Relaxed structures: CaIr2Si

One point defect at a time was put into CaIr2Si: Si vacancy; Ca vacancy. The perfect cell has 32 atoms. Its lattice was held, and the atoms relaxed.

A neutral Si vacancy in CaIr2Si (I41/amd), 32-atom cell, relaxed in r2SCAN:
31
Lattice="4.1471 4.1471 0 -4.1471 4.1471 0 2.0736 -2.0736 16.7563" pbc="T T T"
Si 0.003 2.074 1.206
Si -0.003 6.22 1.206
Ca -2.077 4.132 2.619
Ca 2.077 4.163 2.619
Ir 0.029 2.078 3.607
Ir -0.029 6.217 3.607
Ir 0 0 4.942
Ir 0 4.147 4.945
Ca -2.074 2.074 5.931
Ca 2.074 2.074 6.03
Si 0 0 7.356
Si 0 4.147 7.362
Ir -0.075 2.071 8.621
Ir -2.076 4.044 8.632
Ir 2.076 4.25 8.632
Ir 0.075 6.223 8.621
Si 2.074 2.074 9.639
Ir -2.074 2.074 10.775
Ca 0 4.147 10.95
Ca 0 0 10.954
Ir 2.074 2.074 12.028
Ir -0.249 2.074 12.993
Ir 4.396 2.073 12.993
Ca 2.075 0.011 14.095
Ca 2.072 4.136 14.095
Si -0.03 2.073 15.418
Si 4.177 2.074 15.418
Ir 0 0 16.687
Ir -2.074 2.074 16.685
Ir 2.074 2.074 16.657
Ir 0 4.147 16.682

A neutral Si vacancy in CaIr2Si (I41/amd), 32-atom cell, relaxed in PBEsol:
31
Lattice="4.1218 4.1218 0 -4.1218 4.1218 0 2.0609 -2.0609 16.7505" pbc="T T T"
Si 0.004 2.064 1.212
Si -0.004 6.18 1.212
Ca -2.065 4.104 2.614
Ca 2.065 4.14 2.614
Ir 0.032 2.065 3.609
Ir -0.032 6.179 3.609
Ir 0 0 4.943
Ir 0 4.122 4.945
Ca -2.061 2.061 5.935
Ca 2.061 2.061 6.031
Si 0 0 7.35
Si 0 4.122 7.355
Ir -0.081 2.059 8.637
Ir -2.063 4.012 8.648
Ir 2.063 4.232 8.648
Ir 0.081 6.185 8.637
Si 2.061 2.061 9.66
Ir -2.061 2.061 10.739
Ca 0 0 10.959
Ca 0 4.122 10.954
Ir 2.061 2.061 12.033
Ir -0.275 2.061 12.966
Ir 4.397 2.061 12.966
Ca 2.062 0.018 14.092
Ca 2.06 4.104 14.092
Si -0.035 2.06 15.39
Si 4.156 2.062 15.39
Ir 2.061 2.061 16.641
Ir 0 0 16.674
Ir -2.061 2.061 16.677
Ir 0 4.122 16.668

A neutral Ca vacancy in CaIr2Si (I41/amd), 32-atom cell, relaxed in r2SCAN:
31
Lattice="4.1471 4.1471 0 -4.1471 4.1471 0 2.0736 -2.0736 16.7563" pbc="T T T"
Ir -2.074 2.074 0.03
Ir 0 0 0.079
Ir 2.074 2.074 0.117
Ir 0 4.147 0.079
Si -0.08 2.073 1.319
Si 0.08 6.221 1.319
Ca 2.074 3.905 2.546
Ca -2.074 4.39 2.546
Ir -0.571 2.073 3.692
Ir 0.571 6.221 3.692
Ir 0 0 4.728
Ir 0 4.147 4.726
Ca 2.074 2.074 5.798
Si 0 0 7.094
Si 0 4.147 7.092
Ir -0.006 2.074 8.306
Ir -2.073 4.147 8.31
Ir 2.073 4.147 8.31
Ir 0.006 6.22 8.306
Si -2.074 2.074 9.545
Si 2.074 2.074 9.539
Ca 0 0 10.911
Ca 0 4.147 10.894
Ir -2.074 2.074 11.913
Ir 2.074 2.074 11.918
Ir 4.147 2.047 13.203
Ir 0 2.1 13.203
Ca 2.047 -0.001 14.206
Ca 2.1 4.148 14.206
Si 0 2.087 15.567
Si 4.147 2.06 15.567

A neutral Ca vacancy in CaIr2Si (I41/amd), 32-atom cell, relaxed in PBEsol:
31
Lattice="4.1218 4.1218 0 -4.1218 4.1218 0 2.0609 -2.0609 16.7505" pbc="T T T"
Ir -2.061 2.061 0.029
Ir 0 0 0.085
Ir 2.061 2.061 0.125
Ir 0 4.122 0.086
Si -0.088 2.06 1.337
Si 0.088 6.183 1.337
Ca 2.061 3.864 2.537
Ca -2.061 4.38 2.537
Ir -0.631 2.061 3.696
Ir 0.631 6.183 3.696
Ir 0 0 4.717
Ir 0 4.122 4.716
Ca 2.061 2.061 5.79
Si 0 0 7.075
Si 0 4.122 7.073
Ir -0.005 2.061 8.302
Ir -2.061 4.122 8.305
Ir 2.061 4.121 8.305
Ir 0.005 6.182 8.302
Si -2.061 2.061 9.549
Si 2.061 2.061 9.545
Ca 0 0 10.907
Ca 0 4.122 10.886
Ir -2.061 2.061 11.911
Ir 2.061 2.061 11.917
Ir 4.122 2.031 13.199
Ir 0 2.091 13.199
Ca 2.032 -0.001 14.206
Ca 2.09 4.123 14.206
Si 4.121 2.043 15.555
Si 0 2.079 15.555
